Relaxed surfaces of Ni4MnGe3O12 (R-3)

Miller indices refer to the conventional cell with roughly a = 9.8 Å, c = 13.6 Å. A slab's termination, or an adsorbate's site, needn't be the most stable one. Unless it was free, the lattice is the bulk crystal's, which may come from another functional.

A (0001) slab (18 Ge, 6 Mn, 24 Ni and 72 O atoms, net moment 30 μB), relaxed in r2SCAN+U:
120
Lattice="9.8496 0 0 -4.9248 8.53 0 0 0 27.4048" pbc="T T F"
Ni 0 0 7.574
Ni -2.459 4.276 7.582
Ni 2.451 4.263 7.582
Ni 0.008 8.521 7.582
O 0.882 1.585 8.065
O 5.8 1.58 8.066
O -1.533 2.717 8.069
O 3.393 2.717 8.066
O 0.65 4.232 8.077
O 5.582 4.233 8.066
O 3.338 5.844 8.069
O -1.585 5.851 8.077
O -3.993 6.973 8.065
O 0.935 6.977 8.077
O -1.805 8.499 8.069
O 3.111 8.501 8.065
Ge 2.468 1.423 9.01
Ge 7.383 1.426 9.01
Mn 0 5.687 9.045
Ge 4.923 5.681 9.01
Ge 0 2.844 9.205
Mn 4.925 2.843 9.204
Ge -2.461 7.108 9.205
Ge 2.461 7.108 9.205
O 1.792 0.054 10.177
O 6.715 0.057 10.18
O 3.977 1.52 10.185
O 8.907 1.525 10.177
O 1.616 2.686 10.18
O 6.545 2.685 10.185
O -0.676 4.314 10.19
O 4.252 4.326 10.185
O 1.527 5.788 10.19
O 6.442 5.787 10.18
O -0.851 6.958 10.19
O 4.075 6.951 10.177
Ni 0 0 11.122
Ni 4.926 0.009 11.114
Ni 2.47 4.259 11.114
Ni 7.379 4.261 11.114
Ni 2.471 1.429 11.732
Ni 7.376 1.426 11.732
Ni 0 5.687 11.717
Ni 4.927 5.675 11.732
O 0.676 1.346 12.639
O -1.639 3.013 12.648
O 0.962 4.172 12.648
O -1.793 5.61 12.648
O 3.135 5.604 12.648
O -4.097 7.272 12.639
O 0.83 7.277 12.648
O -1.496 8.443 12.648
O 3.421 8.442 12.639
O 5.597 1.336 12.651
O 3.284 3.015 12.651
O 5.894 4.179 12.651
Ge -0.004 2.841 13.518
Mn 4.925 2.843 13.548
Ge -2.462 7.113 13.518
Ge 2.466 7.106 13.518
Mn 0 0 13.856
Ge 4.929 0.002 13.887
Ge 2.462 4.26 13.887
Ge 7.383 4.267 13.887
O -0.672 1.507 14.754
O 4.249 1.497 14.766
O 1.496 2.93 14.757
O 6.429 2.931 14.766
O -0.83 4.096 14.757
O 4.097 4.102 14.766
O -3.135 5.769 14.757
O 1.793 5.763 14.757
O -0.962 7.201 14.757
O 3.955 7.194 14.754
O -3.284 8.358 14.754
O 1.639 8.361 14.757
Ni 2.453 1.414 15.673
Ni 7.398 1.418 15.673
Ni 0 5.687 15.688
Ni 4.923 5.698 15.673
Ni -0.001 2.834 16.291
Ni 4.925 2.843 16.282
Ni -2.47 7.114 16.291
Ni 2.471 7.112 16.291
O 3.308 0.158 17.225
O 8.229 0.159 17.22
O 0.948 1.324 17.22
O 5.868 1.318 17.228
O 3.133 2.789 17.228
O 8.059 2.786 17.225
O 0.851 4.415 17.215
O 5.774 4.422 17.228
O -1.527 5.585 17.215
O 3.407 5.586 17.225
O 5.597 7.047 17.22
O 0.676 7.06 17.215
Mn 0 0 18.2
Ge -2.461 4.265 18.2
Ge 2.461 4.266 18.2
Ge 0 8.529 18.2
Ge 2.457 1.42 18.395
Ge 7.391 1.418 18.395
Mn 0 5.687 18.36
Ge 4.926 5.692 18.395
O 1.532 0.126 19.339
O 6.458 0.126 19.336
O 4.043 1.258 19.34
O 8.974 1.264 19.339
O 1.805 2.874 19.336
O 6.739 2.872 19.34
O -0.935 4.396 19.328
O 3.993 4.4 19.34
O 1.585 5.522 19.328
O 6.511 5.529 19.336
O -0.65 7.142 19.328
O 4.268 7.14 19.339
Ni 4.925 2.843 19.831
Ni -0.008 2.852 19.823
Ni -2.451 7.111 19.823
Ni 2.459 7.097 19.823

A (01-12) slab (12 Ge, 4 Mn, 16 Ni and 48 O atoms, net moment 20 μB), relaxed in r2SCAN+U:
80
Lattice="7.295 0 0 0 9.8496 0 0 0 24.7175" pbc="T T F"
O 4.767 0.991 7.187
O 4.746 5.891 7.199
O 2.214 1.889 7.823
O 2.204 6.798 7.812
O 5.708 3.287 7.855
O 5.734 8.194 7.851
Ge 3.974 2.335 8.115
Ge 3.955 7.255 8.115
Ni 0.208 2.489 8.208
Ni 0.225 7.384 8.201
Ni 1.846 0.134 8.646
Mn 5.277 4.901 8.612
Ni 1.836 5.048 8.639
Ge 5.315 9.809 8.551
O 7.089 0.65 8.822
O 3.556 4.059 8.76
O 7.096 5.562 8.84
O 3.56 8.975 8.755
O 4.482 1.461 9.649
O 4.469 6.395 9.648
O 0.892 3.438 9.793
O 0.899 8.361 9.779
O 5.606 9.171 10.425
O 5.607 4.224 10.469
O 1.795 0.819 10.555
O 1.784 5.742 10.554
Ge 7.291 4.916 10.69
Mn 0.029 9.844 10.666
Ni 3.645 -0.001 10.835
Ni 3.638 4.914 10.825
Ni 5.096 7.407 11.243
Ge 1.364 2.465 11.327
Ni 5.104 2.452 11.258
Ge 1.366 7.393 11.317
O 6.918 1.632 11.484
O 6.912 6.562 11.464
O 3.08 3.128 11.596
O 3.08 8.064 11.588
O 0.503 3.958 12.211
O 0.499 8.881 12.204
O 4.213 0.969 12.513
O 4.209 5.892 12.506
O 1.632 1.785 13.13
O 1.632 6.722 13.122
O 5.09 8.218 13.233
O 5.096 3.288 13.254
Ge 3.347 2.457 13.401
Ge 3.349 7.384 13.39
Ni 6.911 2.443 13.475
Ni 6.903 7.397 13.46
Ni 1.067 0.001 13.883
Ni 1.075 4.935 13.893
Ge 4.717 4.934 14.027
Mn 4.683 0.006 14.051
O 2.928 4.108 14.163
O 6.401 5.626 14.248
O 2.917 9.03 14.162
O 6.401 0.679 14.292
O 3.814 1.489 14.939
O 3.821 6.412 14.924
O 0.244 3.454 15.069
O 0.23 8.388 15.068
O 4.912 4.287 15.878
O 4.919 9.2 15.895
O 1.153 0.875 15.962
O 1.156 5.79 15.957
Ni 2.876 4.801 16.078
Mn 6.731 4.949 16.105
Ni 2.866 9.716 16.071
Ge 6.693 0.041 16.167
Ni 4.488 2.465 16.517
Ni 4.505 7.361 16.51
Ge 0.758 2.594 16.602
Ge 0.739 7.515 16.603
O 6.273 1.655 16.867
O 2.509 3.052 16.906
O 6.3 6.562 16.863
O 2.499 7.961 16.894
O 7.262 3.959 17.518
O 7.24 8.858 17.531
